Relaxed crystal structures

MgNb2B6 (P6/mmm), relaxed in r2SCAN:
{"group": "P6/mmm", "cell": {"a": 3.057, "c": 10.422}, "sites": [["Mg", "1a", 0, 0, 0], ["Nb", "2e", 0, 0, 0.3386], ["B", "2d", "1/3", "2/3", 0.5], ["B", "4h", "1/3", "2/3", 0.172]]}

NbMo2B6 (P6/mmm), relaxed in r2SCAN:
{"group": "P6/mmm", "cell": {"a": 3.061, "c": 9.86}, "sites": [["Nb", "1a", 0, 0, 0], ["Mo", "2e", 0, 0, 0.3368], ["B", "2d", "1/3", "2/3", 0.5], ["B", "4h", "1/3", "2/3", 0.1691]]}

Ta2NbB6 (P6/mmm), relaxed in r2SCAN:
{"group": "P6/mmm", "cell": {"a": 3.091, "c": 9.957}, "sites": [["Nb", "1a", 0, 0, 0], ["Ta", "2e", 0, 0, 0.3349], ["B", "2d", "1/3", "2/3", 0.5], ["B", "4h", "1/3", "2/3", 0.1685]]}

Nb2CrB6 (P6/mmm), relaxed in r2SCAN:
{"group": "P6/mmm", "cell": {"a": 3.071, "c": 9.723}, "sites": [["Cr", "1a", 0, 0, 0], ["Nb", "2e", 0, 0, 0.3303], ["B", "2d", "1/3", "2/3", 0.5], ["B", "4h", "1/3", "2/3", 0.1551]]}

Nb2CrB6 (P6/mmm), no spin, relaxed in r2SCAN:
{"group": "P6/mmm", "cell": {"a": 3.066, "c": 9.535}, "sites": [["Cr", "1a", 0, 0, 0], ["Nb", "2e", 0, 0, 0.3237], ["B", "2d", "1/3", "2/3", 0.5], ["B", "4h", "1/3", "2/3", 0.1501]]}

Nb2MnB6 (P6/mmm), relaxed in r2SCAN:
{"group": "P6/mmm", "cell": {"a": 3.058, "c": 9.76}, "sites": [["Mn", "1a", 0, 0, 0], ["Nb", "2e", 0, 0, 0.3276], ["B", "2d", "1/3", "2/3", 0.5], ["B", "4h", "1/3", "2/3", 0.1541]]}

NbMo2B6 (P6/mmm), relaxed in r2SCAN:
{"group": "P6/mmm", "cell": {"a": 5.267, "c": 3.335}, "sites": [["Nb", "1a", 0, 0, 0], ["Mo", "2c", "1/3", "2/3", 0], ["B", "6k", 0.3347, 0, 0.5]]}

NbW2B6 (P6/mmm), relaxed in r2SCAN:
{"group": "P6/mmm", "cell": {"a": 5.263, "c": 3.336}, "sites": [["Nb", "1a", 0, 0, 0], ["W", "2c", "1/3", "2/3", 0], ["B", "6k", 0.3349, 0, 0.5]]}

NbB3 (P6/mmm), relaxed in r2SCAN:
{"group": "P6/mmm", "cell": {"a": 5.263, "c": 3.282}, "sites": [["Nb", "2c", "1/3", "2/3", 0], ["B", "6k", 0.3281, 0, 0.5]]}

Sc2NbB6 (P6/mmm), relaxed in r2SCAN:
{"group": "P6/mmm", "cell": {"a": 5.394, "c": 3.435}, "sites": [["Nb", "1a", 0, 0, 0], ["Sc", "2c", "1/3", "2/3", 0], ["B", "6k", 0.331, 0, 0.5]]}
